Relaxed structures: C2/c Nb2O5(100) on Pnma InSbS3(001)

4 cells of Nb2O5(100) on 3 of InSbS3(001), with [010] along [100]; the film is strained by +3.5% and −4.3% in the plane and +0.3% along its normal. The learned potential PET-MAD placed the film on the substrate, for up to three pairs of terminations. DFT then relaxed up to 6 Å on each side of the interface, with the rest of the substrate held and the rest of the film rigid, and the same atoms of each slab alone.

The interface (18 In, 48 Nb, 120 O, 54 S and 18 Sb atoms), relaxed in r2SCAN+rVV10:
258
Lattice="0 9.3148 0 -11.4809 0 0 0 0 51.2" pbc="T T F"
S -8.61 7.647 6.541
S -4.783 7.647 6.541
S -0.956 7.647 6.541
Sb -10.518 9.114 7.472
Sb -6.692 9.114 7.472
Sb -2.865 9.114 7.472
S -10.522 4.524 7.666
S -6.695 4.524 7.666
S -2.868 4.524 7.666
In -8.607 5.961 8.554
In -4.78 5.961 8.554
In -0.953 5.961 8.554
S -8.612 1.451 9.108
S -4.785 1.451 9.108
S -0.958 1.451 9.108
S -10.52 7.773 9.53
S -6.693 7.773 9.53
S -2.866 7.773 9.53
In -10.519 3.293 9.888
In -6.692 3.293 9.888
In -2.865 3.293 9.888
S -8.605 4.712 10.826
S -4.778 4.712 10.826
S -0.951 4.712 10.826
Sb -8.61 0.223 11.294
Sb -4.783 0.223 11.294
Sb -0.956 0.223 11.294
S -10.524 1.771 12.032
S -6.697 1.771 12.032
S -2.87 1.771 12.032
S -10.524 6.428 13.19
S -6.697 6.428 13.19
S -2.87 6.428 13.19
Sb -8.611 4.899 13.972
Sb -4.784 4.899 13.972
Sb -0.957 4.899 13.972
S -8.611 0.031 14.387
S -4.784 0.031 14.387
S -0.957 0.031 14.387
In -10.524 7.915 15.343
In -6.697 7.915 15.343
In -2.87 7.915 15.343
S -10.524 3.176 15.721
S -6.697 3.176 15.721
S -2.87 3.176 15.721
S -8.611 6.138 16.168
S -4.784 6.138 16.168
S -0.957 6.138 16.168
In -8.611 1.4 16.546
In -4.784 1.4 16.546
In -0.957 1.4 16.546
S -10.524 9.284 17.502
S -6.697 9.284 17.502
S -2.87 9.284 17.502
Sb -10.524 4.416 17.916
Sb -6.697 4.416 17.916
Sb -2.87 4.416 17.916
S -8.611 2.887 18.698
S -4.784 2.887 18.698
S -0.957 2.887 18.698
S -8.611 7.544 19.856
S -4.784 7.544 19.856
S -0.957 7.544 19.856
Sb -6.733 9.05 20.457
Sb -2.843 9.06 20.518
Sb -10.568 9.302 20.897
S -10.527 4.515 20.971
S -2.902 4.557 21.14
S -6.664 4.583 21.188
In -8.674 5.967 21.897
In -0.925 5.958 21.892
In -4.757 6.048 22.036
S -0.845 1.423 22.423
S -8.71 1.451 22.374
S -4.761 1.728 22.461
S -10.5 7.73 22.8
S -2.972 7.906 22.789
S -6.596 7.955 22.792
In -10.556 3.24 23.24
In -2.875 3.384 23.475
In -6.663 3.509 23.536
Sb -4.811 0.052 24.211
S -8.732 4.826 24.179
S -0.89 4.82 24.163
S -4.735 4.943 24.366
Sb -8.629 0.054 24.454
Sb -0.931 9.268 24.691
S -6.901 1.699 25.281
S -10.521 1.457 25.416
S -2.619 1.642 25.369
O -0.766 8.569 26.832
O -9.283 8.316 26.987
O -3.544 8.33 27.039
O -9.243 3.574 27.137
O -6.367 4.005 27.13
O -6.456 8.634 27.055
O -3.566 3.595 27.162
O -0.612 3.887 27.167
Nb -10.391 0.228 27.869
Nb -7.489 2.735 27.888
Nb -1.861 2.696 27.877
Nb -10.411 4.779 27.911
Nb -4.705 4.831 27.911
Nb -7.572 7.426 27.93
Nb -1.832 7.381 27.901
Nb -4.688 0.111 28.013
O -9.003 6.032 27.97
O -3.226 6.034 27.951
O -0.365 6.259 28.01
O -0.52 1.426 28.114
O -6.116 6.283 28.089
O -8.985 1.322 28.202
O -6.11 1.552 28.206
O -3.355 1.322 28.317
O -10.636 8.828 29.644
O -7.718 3.381 29.676
O -1.994 3.363 29.673
O -10.558 4.185 29.686
O -4.833 4.212 29.678
O -1.977 8.041 29.659
O -7.744 8.069 29.69
O -4.868 8.715 29.749
O -6.746 1.206 30.997
O -1.002 1.209 30.996
O -9.613 1.679 30.983
O -3.882 1.675 31.003
O -6.726 5.884 30.99
O -0.988 5.873 30.979
O -9.602 6.345 30.989
O -3.842 6.333 30.995
Nb -11.004 0.242 31.366
Nb -5.272 0.256 31.419
Nb -8.14 2.649 31.384
Nb -2.401 2.646 31.384
Nb -11.007 4.91 31.408
Nb -5.263 4.916 31.412
Nb -8.139 7.309 31.411
Nb -2.386 7.315 31.4
O -6.217 3.463 32.245
O -0.481 3.463 32.244
O -0.475 8.112 32.245
O -9.097 8.748 32.249
O -9.089 4.091 32.252
O -3.352 4.088 32.254
O -6.227 8.119 32.268
O -3.347 8.744 32.256
O -10.836 1.116 33.308
O -5.096 1.116 33.308
O -7.968 1.775 33.306
O -2.227 1.775 33.306
O -10.836 5.774 33.308
O -5.096 5.774 33.308
O -7.968 6.432 33.306
O -2.227 6.432 33.306
Nb -6.03 2.585 34.149
Nb -0.29 2.585 34.149
Nb -6.03 7.242 34.149
Nb -0.29 7.242 34.149
Nb -8.909 0.326 34.155
Nb -3.168 0.326 34.155
Nb -8.909 4.984 34.155
Nb -3.168 4.984 34.155
O -7.422 4.038 34.544
O -1.682 4.038 34.544
O -7.422 8.695 34.544
O -1.682 8.695 34.544
O -10.287 3.507 34.553
O -4.547 3.507 34.553
O -10.287 8.164 34.553
O -4.547 8.164 34.553
O -9.384 1.014 35.874
O -3.644 1.014 35.874
O -6.502 1.883 35.87
O -0.762 1.883 35.87
O -9.384 5.672 35.874
O -3.644 5.672 35.874
O -6.502 6.54 35.87
O -0.762 6.54 35.87
O -8.48 3.511 37.199
O -2.739 3.511 37.199
O -11.355 4.049 37.188
O -5.614 4.049 37.188
O -8.48 8.168 37.199
O -2.739 8.168 37.199
O -11.355 8.706 37.188
O -5.614 8.706 37.188
Nb -9.871 0.31 37.591
Nb -4.13 0.31 37.591
Nb -6.991 2.571 37.586
Nb -1.251 2.571 37.586
Nb -9.871 4.967 37.591
Nb -4.13 4.967 37.591
Nb -6.991 7.228 37.586
Nb -1.251 7.228 37.586
O -7.925 1.115 38.433
O -2.184 1.115 38.433
O -10.803 1.775 38.436
O -5.062 1.775 38.436
O -7.925 5.773 38.433
O -2.184 5.773 38.433
O -10.803 6.432 38.436
O -5.062 6.432 38.436
O -6.812 3.445 39.492
O -1.072 3.445 39.492
O -9.685 4.103 39.49
O -3.944 4.103 39.49
O -6.812 8.102 39.492
O -1.072 8.102 39.492
O -9.685 8.761 39.49
O -3.944 8.761 39.49
Nb -7.747 0.251 40.33
Nb -2.007 0.251 40.33
Nb -10.621 2.641 40.334
Nb -4.88 2.641 40.334
Nb -7.747 4.909 40.33
Nb -2.007 4.909 40.33
Nb -10.621 7.299 40.334
Nb -4.88 7.299 40.334
O -9.153 1.687 40.747
O -3.413 1.687 40.747
O -9.153 6.345 40.747
O -3.413 6.345 40.747
O -6.282 1.202 40.753
O -0.541 1.202 40.753
O -6.282 5.859 40.753
O -0.541 5.859 40.753
O -11.028 3.378 42.061
O -5.287 3.378 42.061
O -8.157 4.168 42.058
O -2.417 4.168 42.058
O -11.028 8.036 42.061
O -5.287 8.036 42.061
O -8.157 8.825 42.058
O -2.417 8.825 42.058
O -9.688 1.347 43.731
O -3.948 1.347 43.731
O -6.814 1.537 43.727
O -1.074 1.537 43.727
O -9.688 6.004 43.731
O -3.948 6.004 43.731
O -6.814 6.194 43.727
O -1.074 6.194 43.727
Nb -8.29 0.126 43.832
Nb -2.55 0.126 43.832
Nb -11.16 2.768 43.838
Nb -5.42 2.768 43.838
Nb -8.29 4.784 43.832
Nb -2.55 4.784 43.832
Nb -11.16 7.426 43.838
Nb -5.42 7.426 43.838
O -9.461 3.613 44.686
O -3.721 3.613 44.686
O -6.596 3.925 44.693
O -0.855 3.925 44.693
O -9.461 8.271 44.686
O -3.721 8.271 44.686
O -6.596 8.583 44.693
O -0.855 8.583 44.693

The strained slab of C2/c Nb2O5(100) alone (48 Nb and 120 O atoms), relaxed in r2SCAN+rVV10:
168
Lattice="0 9.3148 0 -11.4809 0 0 0 0 30.72" pbc="T T F"
O -9.3 3.602 6.547
O -3.56 3.601 6.547
O -6.43 3.937 6.548
O -0.689 3.937 6.549
O -9.299 8.26 6.547
O -3.559 8.259 6.547
O -6.43 8.594 6.548
O -0.69 8.594 6.548
Nb -10.448 0.122 7.393
Nb -4.708 0.122 7.393
Nb -7.578 2.757 7.395
Nb -1.838 2.757 7.395
Nb -10.448 4.779 7.393
Nb -4.708 4.78 7.393
Nb -7.578 7.414 7.395
Nb -1.837 7.414 7.396
O -9.046 1.339 7.524
O -3.306 1.34 7.523
O -6.176 1.541 7.526
O -0.435 1.542 7.525
O -9.045 5.996 7.524
O -3.305 5.997 7.525
O -6.174 6.2 7.525
O -0.434 6.199 7.526
O -7.707 3.387 9.175
O -1.966 3.386 9.174
O -10.576 4.15 9.173
O -4.836 4.15 9.173
O -7.707 8.044 9.174
O -1.966 8.044 9.175
O -10.576 8.808 9.173
O -4.836 8.807 9.173
O -6.704 1.21 10.48
O -0.964 1.21 10.48
O -9.574 1.668 10.479
O -3.834 1.668 10.479
O -6.704 5.868 10.48
O -0.964 5.868 10.48
O -9.574 6.326 10.479
O -3.834 6.326 10.479
Nb -10.977 0.242 10.887
Nb -5.237 0.242 10.887
Nb -8.109 2.64 10.89
Nb -2.368 2.64 10.89
Nb -10.977 4.9 10.887
Nb -5.237 4.9 10.887
Nb -8.109 7.298 10.89
Nb -2.368 7.297 10.89
O -6.193 3.455 11.742
O -0.452 3.455 11.742
O -9.066 4.079 11.745
O -3.326 4.079 11.745
O -6.193 8.112 11.742
O -0.452 8.112 11.742
O -9.066 8.737 11.745
O -3.326 8.737 11.745
O -10.808 1.108 12.799
O -5.068 1.108 12.799
O -7.94 1.766 12.797
O -2.199 1.766 12.797
O -10.808 5.765 12.799
O -5.068 5.765 12.799
O -7.94 6.424 12.797
O -2.199 6.424 12.797
Nb -8.881 0.318 13.646
Nb -3.141 0.318 13.646
Nb -6.003 2.576 13.64
Nb -0.262 2.576 13.64
Nb -8.881 4.975 13.646
Nb -3.141 4.975 13.646
Nb -6.003 7.234 13.64
Nb -0.262 7.234 13.64
O -10.259 3.498 14.044
O -4.519 3.498 14.044
O -7.394 4.029 14.035
O -1.654 4.029 14.035
O -10.259 8.156 14.044
O -4.519 8.156 14.044
O -7.394 8.687 14.035
O -1.654 8.687 14.035
O -9.357 1.006 15.365
O -3.616 1.006 15.365
O -6.474 1.874 15.361
O -0.734 1.874 15.361
O -9.357 5.663 15.365
O -3.616 5.663 15.365
O -6.474 6.532 15.361
O -0.734 6.532 15.361
O -8.452 3.503 16.69
O -2.712 3.503 16.69
O -11.327 4.04 16.679
O -5.586 4.04 16.679
O -8.452 8.16 16.69
O -2.712 8.16 16.69
O -11.327 8.697 16.679
O -5.586 8.697 16.679
Nb -9.843 0.301 17.083
Nb -4.102 0.301 17.083
Nb -6.963 2.562 17.077
Nb -1.223 2.562 17.077
Nb -9.843 4.959 17.083
Nb -4.102 4.959 17.083
Nb -6.963 7.22 17.077
Nb -1.223 7.22 17.077
O -7.897 1.107 17.924
O -2.156 1.107 17.924
O -10.775 1.766 17.927
O -5.035 1.766 17.927
O -7.897 5.764 17.924
O -2.156 5.764 17.924
O -10.775 6.424 17.927
O -5.035 6.424 17.927
O -6.785 3.436 18.983
O -1.044 3.436 18.983
O -9.657 4.095 18.981
O -3.916 4.095 18.981
O -6.785 8.094 18.983
O -1.044 8.094 18.983
O -9.657 8.752 18.981
O -3.916 8.752 18.981
Nb -7.719 0.243 19.821
Nb -1.979 0.243 19.821
Nb -10.593 2.633 19.825
Nb -4.852 2.633 19.825
Nb -7.719 4.9 19.821
Nb -1.979 4.9 19.821
Nb -10.593 7.29 19.825
Nb -4.852 7.29 19.825
O -6.254 1.194 20.244
O -0.514 1.194 20.244
O -9.126 1.679 20.238
O -3.385 1.679 20.238
O -6.254 5.851 20.244
O -0.514 5.851 20.244
O -9.126 6.336 20.238
O -3.385 6.336 20.238
O -8.13 4.16 21.549
O -2.389 4.16 21.549
O -8.13 8.817 21.549
O -2.389 8.817 21.549
O -11 3.37 21.552
O -5.26 3.37 21.552
O -11 8.027 21.552
O -5.26 8.027 21.552
O -9.661 1.339 23.223
O -3.92 1.339 23.223
O -6.787 1.529 23.218
O -1.046 1.529 23.218
O -9.661 5.996 23.223
O -3.92 5.996 23.223
O -6.787 6.186 23.218
O -1.046 6.186 23.218
Nb -8.263 0.118 23.323
Nb -2.522 0.118 23.323
Nb -11.132 2.76 23.329
Nb -5.392 2.76 23.329
Nb -8.263 4.775 23.323
Nb -2.522 4.775 23.323
Nb -11.132 7.417 23.329
Nb -5.392 7.417 23.329
O -9.434 3.605 24.177
O -3.693 3.605 24.177
O -6.568 3.917 24.184
O -0.827 3.917 24.184
O -9.434 8.262 24.177
O -3.693 8.262 24.177
O -6.568 8.574 24.184
O -0.827 8.574 24.184
